Relaxed structures from a DFT study of an ordered monolayer of the phosphonic acid C4H11O3P (R-PO(OH)2 → RPO3* + H2, R = butyl) on bare W(110)

They can include metastable forms, forms that only their symmetry keeps from distorting, and reference structures, such as a clean host or a free molecule. Many lattices were held, and may come from another functional. Learned potentials proposed many of the starting structures, and made any amorphous part.

A slab (4 C, 9 H, 3 O, 1 P and 12 W atoms), relaxed in rev-vdW-DF2 with the first 6 atoms held:
29
Lattice="0.9126 5.1624 0 -3.6504 2.5812 0 0 0 36" pbc="T T F"
W -1.825 1.291 1
W -2.738 3.872 1
W 0 3.872 1
W 0 0 3.235
W -0.913 2.581 3.235
W -1.825 5.162 3.235
W -2.736 3.87 5.485
W 0.001 3.872 5.468
W -0.912 6.452 5.468
W 0 0.009 7.729
W -0.901 2.572 7.69
W -1.835 5.159 7.728
O -0.975 2.628 9.754
O -3.483 2.771 9.763
O -1.955 4.94 9.758
P -2.174 3.472 10.247
C -2.21 3.513 12.041
H -0.974 5.275 12.24
H -3.167 3.989 12.32
H -2.26 2.464 12.386
H -0.078 3.765 12.369
C -1.024 4.256 12.666
C -1.135 4.324 14.192
H -0.843 0.958 14.465
H -2.097 4.8 14.462
H -1.183 3.298 14.604
H -2.665 7.188 14.629
C 0.016 5.086 14.844
H -0.099 5.135 15.938

A slab (4 C, 9 H, 3 O, 1 P and 12 W atoms), relaxed in rev-vdW-DF2 with the first 6 atoms held:
29
Lattice="0.9126 5.1624 0 -3.6504 2.5812 0 0 0 36" pbc="T T F"
W -1.825 1.291 1
W -2.738 3.872 1
W 0 3.872 1
W 0 0 3.235
W -0.913 2.581 3.235
W -1.825 5.162 3.235
W -2.736 3.871 5.485
W 0.001 3.872 5.467
W -0.912 6.452 5.468
W 0.001 0.01 7.726
W -0.902 2.572 7.69
W -1.833 5.159 7.731
O -0.983 2.622 9.751
O -3.486 2.782 9.753
O -1.948 4.939 9.768
P -2.176 3.471 10.253
C -2.208 3.468 12.058
H -2.254 6.689 12.176
H -1.186 3.198 12.378
H -2.384 4.505 12.389
H 0.305 5.467 12.423
C -3.245 2.515 12.665
C -3.075 2.371 14.18
H -2.081 1.934 14.392
H 0.371 3.089 14.377
H -3.07 3.373 14.648
H -0.599 4.547 14.677
C 0.397 4.097 14.823
H 0.558 3.978 15.906

A slab (4 C, 9 H, 3 O, 1 P and 12 W atoms), relaxed in rev-vdW-DF2 with the first 6 atoms held:
29
Lattice="0.9126 5.1624 0 -3.6504 2.5812 0 0 0 36" pbc="T T F"
W -1.825 1.291 1
W -2.738 3.872 1
W 0 3.872 1
W 0 0 3.235
W -0.913 2.581 3.235
W -1.825 5.162 3.235
W -1.825 1.291 5.467
W -2.739 3.873 5.467
W -0.002 3.873 5.484
W -0.905 2.585 7.727
W -1.837 5.172 7.691
W -2.738 7.735 7.724
O -0.788 2.803 9.757
O 0.749 4.965 9.752
O -1.756 5.117 9.76
P -0.558 4.269 10.252
C -0.498 4.219 12.058
H -2.011 7.106 12.225
H -0.511 3.15 12.335
H -0.219 0.834 12.421
H -1.444 4.655 12.425
C 0.714 4.921 12.682
C 0.753 4.74 14.201
H -1.662 2.458 14.43
H -2.884 6.24 14.434
H -0.182 5.131 14.645
H -2.627 3.927 14.688
C -2.606 2.836 14.853
H -2.58 2.663 15.94

A slab (8 C, 18 H, 6 O, 2 P and 28 W atoms), relaxed in rev-vdW-DF2 with the first 14 atoms held:
62
Lattice="-9.1259 2.5812 0 -0.9126 -5.1624 0 0 0 36" pbc="T T F"
W -2.738 -3.872 1
W -9.126 -1.291 1
W -6.388 -1.291 1
W -3.65 -1.291 1
W -0.913 -1.291 1
W -7.301 1.291 1
W -4.563 1.291 1
W -7.301 -2.581 3.235
W -4.563 -2.581 3.235
W -1.825 -2.581 3.235
W -8.213 0 3.235
W -5.476 0 3.235
W -2.738 0 3.235
W 0 0 3.235
W -2.739 -3.871 5.479
W -9.124 -1.289 5.471
W -6.37 -1.307 5.482
W -3.65 -1.29 5.492
W -0.93 -1.274 5.481
W -7.301 1.289 5.471
W -4.561 1.29 5.478
W -8.213 -0.001 7.565
W -7.304 -2.562 7.734
W -4.535 -2.589 7.734
W -1.803 -2.593 7.723
W -5.498 0.011 7.722
W -2.763 0.012 7.735
W -9.119 2.561 7.729
O -4.65 -2.479 9.791
O -1.601 -2.42 9.778
O -7.189 -2.3 9.78
O -0.098 -0.307 9.762
O -5.722 -0.166 9.768
O -2.638 -0.09 9.802
P -5.862 -1.637 10.274
P -1.433 -0.947 10.269
C -5.873 -1.599 12.078
C -1.33 -0.98 12.061
H -0.982 -4.392 12.18
H -4.304 -0.094 12.175
H -0.559 -1.736 12.297
H -5.313 -2.493 12.402
H -6.918 -1.733 12.408
H -2.289 -1.369 12.448
H -5.927 0.534 12.433
H -2.689 -4.062 12.485
C -1.88 -4.79 12.685
C -5.266 -0.319 12.672
C -1.624 -4.907 14.19
C -5.063 -0.426 14.185
H -4.513 -3.977 14.321
H -4.361 -1.254 14.399
H -9.446 -0.589 14.384
H -9.032 2.097 14.36
H -6.179 -3.474 14.68
H -2.035 -2.824 14.698
H -6.018 -0.708 14.667
H -1.609 -0.157 14.688
C -1.241 -3.577 14.835
C -4.54 0.869 14.803
H -1.066 -3.685 15.916
H -4.341 0.757 15.88

A slab (8 C, 18 H, 6 O, 2 P and 28 W atoms), relaxed in rev-vdW-DF2 with the first 14 atoms held:
62
Lattice="-9.1259 2.5812 0 -0.9126 -5.1624 0 0 0 36" pbc="T T F"
W -2.738 -3.872 1
W -9.126 -1.291 1
W -6.388 -1.291 1
W -3.65 -1.291 1
W -0.913 -1.291 1
W -7.301 1.291 1
W -4.563 1.291 1
W -7.301 -2.581 3.235
W -4.563 -2.581 3.235
W -1.825 -2.581 3.235
W -8.213 0 3.235
W -5.476 0 3.235
W -2.738 0 3.235
W 0 0 3.235
W -2.737 -3.873 5.479
W -9.127 -1.289 5.478
W -6.387 -1.289 5.472
W -3.634 -1.308 5.482
W -0.913 -1.291 5.492
W -7.318 1.308 5.482
W -4.564 1.289 5.472
W -5.475 0.001 7.569
W -0.94 -5.153 7.733
W -7.296 -2.598 7.733
W -4.569 -2.562 7.732
W -1.799 -2.595 7.733
W -8.189 -0.01 7.722
W -2.761 0.011 7.724
O -7.413 -2.861 9.777
O -1.917 -2.494 9.795
O -4.458 -2.283 9.771
O -2.966 -0.166 9.778
O -7.967 0.168 9.77
O -9.042 2.479 9.791
P -3.122 -1.64 10.268
P -7.828 1.64 10.273
C -3.183 -1.612 12.061
C -7.797 1.607 12.078
H -4.335 -3.429 12.276
H -3.996 -0.913 12.33
H -9.322 0.068 12.272
H -2.591 -3.668 12.41
H -9.299 -2.685 12.412
H -2.24 -1.156 12.411
H -7.669 -0.528 12.386
H -6.752 1.787 12.387
C -3.414 -2.986 12.697
C -8.327 0.305 12.693
C -3.522 -2.893 14.221
C -8.402 0.383 14.22
H -4.34 -2.196 14.482
H -9.758 -1.308 14.475
H -3.805 0.474 14.548
H -9.126 1.168 14.51
H -2.599 -2.439 14.625
H -7.424 0.713 14.618
H -8.039 -1.722 14.652
H -2.053 0.203 14.653
C -3.769 -4.243 14.89
C -8.792 -0.946 14.864
H -3.819 -4.148 15.986
H -8.885 -0.857 15.957

A slab (8 C, 18 H, 6 O, 2 P and 28 W atoms), relaxed in rev-vdW-DF2 with the first 14 atoms held:
62
Lattice="0 7.7436 0 -6.3882 2.5812 0 0 0 36" pbc="T T F"
W -1.825 1.291 1
W -5.476 3.872 1
W -2.738 3.872 1
W 0 3.872 1
W -3.65 6.453 1
W -0.913 6.453 1
W -4.563 9.034 1
W 0 0 3.235
W -3.65 2.581 3.235
W -0.913 2.581 3.235
W -4.563 5.162 3.235
W -1.825 5.162 3.235
W -5.476 7.744 3.235
W -2.738 7.744 3.235
W -1.811 1.281 5.46
W -5.49 3.884 5.458
W -2.735 3.867 5.47
W -0.916 6.446 5.51
W -6.385 6.46 5.512
W -3.649 6.454 5.49
W -4.565 9.038 5.469
W -3.649 2.58 7.582
W -0.932 2.603 7.723
W -4.528 5.107 7.714
W -2.774 7.797 7.721
W -6.371 10.308 7.709
W -1.838 5.185 7.765
W -5.458 7.721 7.764
O -0.137 7.569 9.729
O -0.779 2.774 9.758
O -4.641 5.07 9.788
O -1.73 5.488 9.801
O -5.543 7.414 9.803
O -2.659 7.818 9.802
P -5.82 5.951 10.276
P -1.463 6.953 10.277
H -5.701 2.794 12.044
C -5.942 5.894 12.072
C -1.259 7 12.072
H -5.62 8.792 12.051
H -0.058 2.357 12.301
H -0.248 4.117 12.374
H -3.937 5.192 12.429
H -1.804 7.892 12.433
H -1.76 6.117 12.5
C -6.168 9.644 12.491
H -4.114 6.947 12.55
C -4.604 5.99 12.804
H -4.027 2.884 13.969
H -3.961 8.855 14.021
C -5.984 9.665 14.008
C -4.763 5.867 14.322
H -0.138 0.206 14.433
C -4.507 1.99 14.401
H -0.063 6.187 14.456
H -5.309 4.934 14.551
H -2.783 5.043 14.728
H -5.4 6.691 14.692
H -2.877 6.812 14.894
C -3.427 5.873 15.066
H -4.373 2.025 15.493
H -3.57 5.763 16.152

A slab (4 C, 9 H, 3 O, 1 P and 16 W atoms), relaxed in rev-vdW-DF2 with the first 8 atoms held:
33
Lattice="-5.4756 0 0 -0.9126 -5.1624 0 0 0 36" pbc="T T F"
W -5.476 -3.872 1
W -2.738 -3.872 1
W -3.65 -1.291 1
W -0.913 -1.291 1
W -4.563 -2.581 3.235
W -1.825 -2.581 3.235
W -2.738 0 3.235
W 0 0 3.235
W -5.477 -3.878 5.479
W -2.751 -3.858 5.473
W -3.631 -1.305 5.493
W -0.912 -1.292 5.487
W -0.933 -5.152 7.583
W -3.666 -5.153 7.743
W -4.568 -2.569 7.744
W -1.778 -2.602 7.75
O -1.908 -2.53 9.811
O -4.449 -2.275 9.778
O -2.902 -0.192 9.813
P -3.104 -1.665 10.294
H -5.273 -4.328 11.831
C -3.169 -1.747 12.084
H -5.315 -1.481 12.155
H -3.108 -2.826 12.293
H -2.25 -1.286 12.483
C -4.427 -1.148 12.724
C -5.33 -4.786 12.835
H -2.004 -4.532 13.015
H -4.419 -4.474 13.38
C -1.09 -4.281 13.577
H -1.069 -3.189 13.712
H -4.528 -1.575 13.739
H -1.173 -4.744 14.575

A slab (4 C, 9 H, 3 O, 1 P and 16 W atoms), relaxed in rev-vdW-DF2 with the first 8 atoms held:
33
Lattice="5.4756 0 0 -1.8252 5.1624 0 0 0 36" pbc="T T F"
W 0.913 1.291 1
W 3.65 1.291 1
W 0 3.872 1
W 2.738 3.872 1
W 0 0 3.235
W 2.738 0 3.235
W -0.913 2.581 3.235
W 1.825 2.581 3.235
W 0.914 1.29 5.492
W 3.67 1.276 5.491
W -0.016 3.884 5.458
W 2.739 3.87 5.492
W 1.797 2.6 7.583
W 2.732 0.013 7.737
W 4.55 2.583 7.733
W -1.788 5.134 7.767
O 5.383 0.059 9.806
O 2.852 0.269 9.808
O 4.352 2.389 9.787
P 4.182 0.921 10.291
H 0.408 4.06 12.004
C 4.245 1.014 12.081
H -0.237 1.449 12.277
H 3.501 1.768 12.395
H 2.859 4.075 12.399
C 2.24 4.867 12.859
C 0.785 4.402 12.985
H 1.982 0.107 13.266
H 1.229 2.419 13.792
H 2.648 5.026 13.875
C 0.635 3.314 14.048
H -0.413 2.998 14.166
H 0.99 3.671 15.029

A slab (4 C, 9 H, 3 O, 1 P and 16 W atoms), relaxed in rev-vdW-DF2 with the first 8 atoms held:
33
Lattice="-5.4756 0 0 -0.9126 -5.1624 0 0 0 36" pbc="T T F"
W -5.476 -3.872 1
W -2.738 -3.872 1
W -3.65 -1.291 1
W -0.913 -1.291 1
W -4.563 -2.581 3.235
W -1.825 -2.581 3.235
W -2.738 0 3.235
W 0 0 3.235
W -5.477 -3.866 5.479
W -2.748 -3.887 5.483
W -3.652 -1.285 5.492
W -0.909 -1.288 5.497
W -1.848 -2.613 7.632
W -3.683 -5.083 7.673
W -4.538 -2.561 7.697
W -5.424 -0.013 7.716
O -1.477 -0.006 9.468
O -4.925 -1.445 9.582
O -1.783 -2.528 9.8
P -0.919 -1.317 10.148
H -4.231 -2.952 11.655
C -0.881 -1.029 11.917
H -0.198 -0.178 12.088
H -1.898 -0.682 12.166
H -1.127 -3.101 12.478
C -4.49 -2.637 12.683
C -0.492 -2.245 12.769
H -3.873 -1.743 12.889
H -4.704 -4.661 13.475
H -3.068 -3.984 13.658
C -4.14 -3.736 13.685
H -0.742 -2.018 13.822
H -4.386 -3.43 14.716
